Relaxed crystal structures

LiPdAu2Sn4 (P63mc), relaxed in r2SCAN:
{"group": "P6_3mc", "cell": {"a": 4.414, "c": 20.851}, "sites": [["Li", "2b", "1/3", "2/3", 0], ["Pd", "2b", "1/3", "2/3", 0.2699], ["Au", "2a", 0, 0, 0.4517], ["Au", "2b", "1/3", "2/3", 0.1338], ["Sn", "2a", 0, 0, 0.0814], ["Sn", "2a", 0, 0, 0.3143], ["Sn", "2b", "1/3", "2/3", 0.4037], ["Sn", "2b", "1/3", "2/3", 0.7025]]}

LiGaSn (P63mc), relaxed in r2SCAN:
{"group": "P6_3mc", "cell": {"a": 4.451, "c": 7.296}, "sites": [["Li", "2a", 0, 0, 0.2], ["Ga", "2b", "1/3", "2/3", 0.3493], ["Sn", "2b", "1/3", "2/3", -0.0313]]}

LiGaSi (P63mc), relaxed in r2SCAN:
{"group": "P6_3mc", "cell": {"a": 4.104, "c": 6.651}, "sites": [["Li", "2a", 0, 0, 0.178], ["Ga", "2b", "1/3", "2/3", 0.3745], ["Si", "2b", "1/3", "2/3", -0.0115]]}

LiAlSi (P63mc), relaxed in r2SCAN:
{"group": "P6_3mc", "cell": {"a": 4.168, "c": 6.728}, "sites": [["Li", "2a", 0, 0, 0.178], ["Al", "2b", "1/3", "2/3", 0.4004], ["Si", "2b", "1/3", "2/3", 0.0157]]}

LiInGe (P63mc), relaxed in r2SCAN:
{"group": "P6_3mc", "cell": {"a": 4.434, "c": 7.368}, "sites": [["Li", "2a", 0, 0, 0.135], ["In", "2b", "1/3", "2/3", 0.3876], ["Ge", "2b", "1/3", "2/3", 0.0145]]}

Li3Ga3SnGe2 (P63mc), relaxed in r2SCAN:
{"group": "P6_3mc", "cell": {"a": 4.274, "c": 20.871}, "sites": [["Li", "2a", 0, 0, 0.0775], ["Li", "2a", 0, 0, 0.2365], ["Li", "2a", 0, 0, 0.3996], ["Ga", "2b", "1/3", "2/3", 0.1376], ["Ga", "2b", "1/3", "2/3", 0.7991], ["Ga", "2b", "1/3", "2/3", 0.4593], ["Ge", "2b", "1/3", "2/3", 0.674], ["Ge", "2b", "1/3", "2/3", 0.3353], ["Sn", "2b", "1/3", "2/3", 0.0036]]}

LiGaSn (P63mc), relaxed in r2SCAN:
{"group": "P6_3mc", "cell": {"a": 4.46, "c": 14.601}, "sites": [["Li", "2b", "1/3", "2/3", 0.625], ["Li", "2b", "1/3", "2/3", 0.869], ["Ga", "2a", 0, 0, 0.1897], ["Ga", "2b", "1/3", "2/3", 0.4388], ["Sn", "2a", 0, 0, 0.0011], ["Sn", "2b", "1/3", "2/3", 0.2499]]}

LiGaSn (P63mc), relaxed in PBE:
{"group": "P6_3mc", "cell": {"a": 4.518, "c": 14.765}, "sites": [["Li", "2b", "1/3", "2/3", 0.625], ["Li", "2b", "1/3", "2/3", 0.8677], ["Ga", "2a", 0, 0, 0.189], ["Ga", "2b", "1/3", "2/3", 0.4382], ["Sn", "2a", 0, 0, 0.0005], ["Sn", "2b", "1/3", "2/3", 0.2494]]}

LiAlSn (P63mc), relaxed in PBE:
{"group": "P6_3mc", "cell": {"a": 4.547, "c": 14.752}, "sites": [["Li", "2b", "1/3", "2/3", 0.625], ["Li", "2b", "1/3", "2/3", 0.8567], ["Al", "2a", 0, 0, 0.1916], ["Al", "2b", "1/3", "2/3", 0.44], ["Sn", "2a", 0, 0, 0.0019], ["Sn", "2b", "1/3", "2/3", 0.2503]]}

Li2Ga2PbSn (P63mc), relaxed in PBE:
{"group": "P6_3mc", "cell": {"a": 4.583, "c": 15.104}, "sites": [["Li", "2b", "1/3", "2/3", 0.621], ["Li", "2b", "1/3", "2/3", 0.87], ["Ga", "2a", 0, 0, 0.1809], ["Ga", "2b", "1/3", "2/3", 0.437], ["Sn", "2a", 0, 0, -0.0032], ["Pb", "2b", "1/3", "2/3", 0.2458]]}

Li2ZnGe3 (P63mc), relaxed in PBE:
{"group": "P6_3mc", "cell": {"a": 4.217, "c": 13.829}, "sites": [["Li", "2b", "1/3", "2/3", 0.063], ["Li", "2b", "1/3", "2/3", 0.8608], ["Ge", "2a", 0, 0, 0.1796], ["Zn", "2b", "1/3", "2/3", 0.4463], ["Ge", "2a", 0, 0, -0.0106], ["Ge", "2b", "1/3", "2/3", 0.2533]]}

Li3ZnGaGe4 (P63mc), relaxed in PBE:
{"group": "P6_3mc", "cell": {"a": 4.233, "c": 20.884}, "sites": [["Li", "2b", "1/3", "2/3", 0.5426], ["Li", "2a", 0, 0, 0.2103], ["Li", "2b", "1/3", "2/3", 0.4118], ["Zn", "2a", 0, 0, 0.467], ["Ga", "2b", "1/3", "2/3", 0.1227], ["Ge", "2b", "1/3", "2/3", -0.0032], ["Ge", "2b", "1/3", "2/3", 0.6666], ["Ge", "2b", "1/3", "2/3", 0.7912], ["Ge", "2a", 0, 0, 0.3383]]}

LiGaSn (P63mc), relaxed in r2SCAN:
{"group": "P6_3mc", "cell": {"a": 4.469, "c": 22.087}, "sites": [["Li", "2b", "1/3", "2/3", 0.547], ["Li", "2b", "1/3", "2/3", 0.243], ["Li", "2b", "1/3", "2/3", 0.4018], ["Ga", "2b", "1/3", "2/3", 0.123], ["Ga", "2b", "1/3", "2/3", 0.7907], ["Ga", "2a", 0, 0, 0.456], ["Sn", "2b", "1/3", "2/3", -0.0031], ["Sn", "2b", "1/3", "2/3", 0.6671], ["Sn", "2a", 0, 0, 0.3302]]}
